Computed properties of IrNO2F6 (Cmmm)

IrNO2F6 was derived from CoNO2F6 (C2/m; itself a constructed crystal) by replacing Co by Ir.

How was it computed?
VASP relaxed the cell in r2SCAN+D3(BJ), with PBE PAW potentials (N, O, F, Ir), a 520 eV cutoff, Gaussian smearing of 0.1 eV. That geometry also served for the hybrid HSE06+D3(BJ) (VASP). A copy was also relaxed with rev-vdW-DF2 (VASP).

Computing times, on virtual CPUs of a shared Intel Xeon server
Method | k-points | One run
r2SCAN+D3(BJ) (VASP) | 7×7×6 | not given
r2SCAN+D3(BJ) (GPAW) | 7×7×6 | 5.9 min on 8 CPUs
rev-vdW-DF2 (VASP) | 7×7×6 | not given
HSE06+D3(BJ) (VASP) | 4×4×3 | not given
One run is the wall time to compute the 10-atom cell from scratch, at fixed geometry with those k-points, plus any analysis of its bands, orbitals and charges, which differs between methods.

Spin-orbit coupling is left out of the properties listed below, though the crystal holds Ir. The density of states is a broadened average over interpolated bands, and can be 20% or more from the value at the Fermi level itself. The spins were started parallel, and another order may lie lower.

What does the calculation predict?
Property | Method and value
Band gap (eV) | r2SCAN+D3(BJ) gives 0.24, HSE06+D3(BJ) gives 1.83, rev-vdW-DF2 gives 0.00
Formation energy (eV/atom) | r2SCAN+D3(BJ) gives −1.197, rev-vdW-DF2 gives −1.151
Spin moment per atom (μB) | r2SCAN+D3(BJ) gives 0.20, HSE06+D3(BJ) gives 0.20, rev-vdW-DF2 gives 0.20
Volume per atom (Å³) | r2SCAN+D3(BJ) gives 12.55, rev-vdW-DF2 gives 12.99
Density of states at E_F (states/eV per atom) | rev-vdW-DF2 gives 0.70

The r2SCAN+D3(BJ) gap is so narrow that the bands may be crossed or inverted.

Where are the atoms?
The crystal is orthorhombic (Cmmm). Its primitive cell in fractional coordinates:
a, b, c = 4.712, 4.712, 5.657 Å; α, β, γ = 90°, 90°, 91.5°
N 0.5 0.5 0.5
O 0.328 0.328 0.5
O 0.672 0.672 0.5
F 0.2831 0.2831 0
F 0.7169 0.7169 0
F 0.8056 0.1944 0.2478
F 0.1944 0.8056 0.7522
F 0.8056 0.1944 0.7522
F 0.1944 0.8056 0.2478
Ir 0 0 0